Relaxed crystal structures

MgZn3Sb4 (P21), relaxed in r2SCAN:
{"group": "P2_1", "cell": {"a": 6.229, "b": 7.897, "c": 8.267, "beta": 89.89}, "sites": [["Mg", "2a", 0.4581, 0.11, 0.6079], ["Zn", "2a", 0.0198, 0.8898, 0.1175], ["Zn", "2a", 0.5367, 0.8946, 0.8798], ["Zn", "2a", 0.9589, 0.1056, 0.3764], ["Sb", "2a", 0.14, 0.0761, 0.863], ["Sb", "2a", 0.3364, 0.9189, 0.3392], ["Sb", "2a", 0.8619, 0.9153, 0.6427], ["Sb", "2a", 0.637, 0.0842, 0.1403]]}

MgZnSb4 (Pc), relaxed in r2SCAN:
{"group": "Pc", "cell": {"a": 6.103, "b": 6.066, "c": 10.866, "beta": 91.02}, "sites": [["Mg", "2a", 0.26, 0.8579, 0.142], ["Zn", "2a", 0.7558, 0.6539, 0.8496], ["Sb", "2a", 0.5925, 0.1852, 0.1407], ["Sb", "2a", 0.0702, 0.3465, 0.8474], ["Sb", "2a", 0.9117, 0.994, 0.9868], ["Sb", "2a", 0.4281, 0.5224, -0.0104]]}

MgCdZn2Sb4 (P21), relaxed in r2SCAN:
{"group": "P2_1", "cell": {"a": 8.395, "b": 6.289, "c": 8.077, "beta": 89.42}, "sites": [["Mg", "2a", 0.8602, 0.455, 0.8632], ["Zn", "2a", 0.3777, 0.0356, 0.6398], ["Zn", "2a", 0.1264, 0.5192, 0.6366], ["Cd", "2a", 0.6385, 0.9523, 0.8676], ["Sb", "2a", 0.1154, 0.1376, 0.8154], ["Sb", "2a", 0.5972, 0.3519, 0.6573], ["Sb", "2a", 0.9083, 0.8469, 0.6617], ["Sb", "2a", 0.3832, 0.6367, 0.8116]]}
